Relaxed crystal structures

NiFe2O4 (C2/m), relaxed in r2SCAN+U:
{"group": "I2/m", "cell": {"a": 5.894, "b": 11.946, "c": 8.354, "beta": 89.7}, "sites": [["Ni", "4e", 0.25, 0.25, 0.25], ["Ni", "4g", 0, 0.1223, 0], ["Fe", "4h", 0.5, 0.1261, 0], ["Fe", "4i", 0.7547, 0, 0.728], ["Fe", "8j", 0.7512, 0.1323, 0.3713], ["O", "4i", 0.7392, 0, 0.9782], ["O", "4i", 0.7479, 0, 0.4983], ["O", "8j", 0.7461, 0.2396, 0.9978], ["O", "8j", 0.9846, 0.1227, 0.7535], ["O", "8j", 0.511, 0.1236, 0.7564]]}

NiFe2O4 (Pmma), relaxed in r2SCAN+U:
{"group": "Pmma", "cell": {"a": 5.92, "b": 8.934, "c": 8.326}, "sites": [["Ni", "2e", 0.25, 0, 0.2695], ["Ni", "4k", 0.25, 0.3337, 0.2488], ["Fe", "4g", 0, 0.1688, 0], ["Fe", "2d", 0, 0.5, 0.5], ["Fe", "4k", 0.25, 0.1728, 0.6312], ["Fe", "2f", 0.25, 0.5, 0.8714], ["O", "2e", 0.25, 0, 0.0119], ["O", "2e", 0.25, 0, 0.5096], ["O", "4k", 0.25, 0.3228, -0.0001], ["O", "4k", 0.25, 0.3455, 0.4972], ["O", "8l", 0.0108, 0.1681, 0.2377], ["O", "4j", 0.0092, 0.5, 0.2581]]}
